Crystal record: Cs2PdPtH6 (P-3m1)

Cs2PdPtH6 was built from KPdH3 (P63/mmc; itself a constructed crystal) by replacing K by Cs, then replacing 50% of the Pd by Pt in an ordered pattern.

The geometry is from r2SCAN (our DFT code, 500 eV cutoff) under symmetry constraints. Values from the hybrid HSE06 (our DFT code), PBEsol (our DFT code) and the machine-learned potential PET-OMat-S follow a separate relaxation.

Computing times, on virtual CPUs of a shared AMD EPYC server
Method | k-points | One run
r2SCAN (our DFT code) | 5×5×5 | 23 s on 1 CPU
r2SCAN (VASP) | 5×5×5 | not given
PBEsol (our DFT code) | 5×5×5 | 17 s on 1 CPU
r2SCAN (Quantum ESPRESSO) | 5×5×5 | not given
TASK (VASP) | 5×5×5 | not given
HSE06 (our DFT code) | 3×3×3 | 31 s on 1 CPU
B3PW91 (VASP) | 3×3×3 | not given
PET-OMat-S | n/a | under 1 s on 1 CPU
One run is the wall time to compute the 10-atom cell from scratch, at fixed geometry with those k-points, plus any analysis of its bands, orbitals and charges, which differs between methods. Semilocal runs correct the energies, forces and stresses of HSE06 (our DFT code) and B3PW91 (VASP) for a coarse k-mesh, and a single run's time leaves them out.

A machine-learned potential finds that this structure, once disturbed, distorts and gains at least 33 meV per atom. Spin-orbit coupling is left out of the properties listed below, though the crystal holds Pt. The HSE06 k-mesh is coarse, which can put its gap about 0.1 eV off.

The crystal is trigonal (P-3m1). Its primitive cell in POSCAR format:
Cs2PdPtH6
1.0
6.2108 0 0
-3.1054 5.3787 0
0 0 5.4018
H Cs Pt Pd
6 2 1 1
Direct
0.8798 0.7596 0.1983
0.1202 0.2404 0.8017
0.1202 0.8798 0.8017
0.8798 0.1202 0.1983
0.2404 0.1202 0.1983
0.7596 0.8798 0.8017
0.3333 0.6667 0.2753
0.6667 0.3333 0.7247
0 0 0
0 0 0.5

At 0 K, r2SCAN finds it unstable, with imaginary vibration at the zone centre (down to 322i cm⁻¹).

Band gap (eV): r2SCAN gives 1.32, HSE06 gives 2.05, PBEsol gives 0.91
Volume per atom (Å³): r2SCAN gives 18.05, HSE06 gives 18.39, PBEsol gives 17.54, PET-OMat-S gives 18.86
Harmonic-mean electron mass (m_e): HSE06 gives 0.686
Harmonic-mean hole mass (m_e): HSE06 gives 0.98, PBEsol gives 0.69

In r2SCAN the gap is direct. Local-orbital PBEsol in the program CP2K disagrees on the harmonic-mean electron mass, giving 0.490 m_e.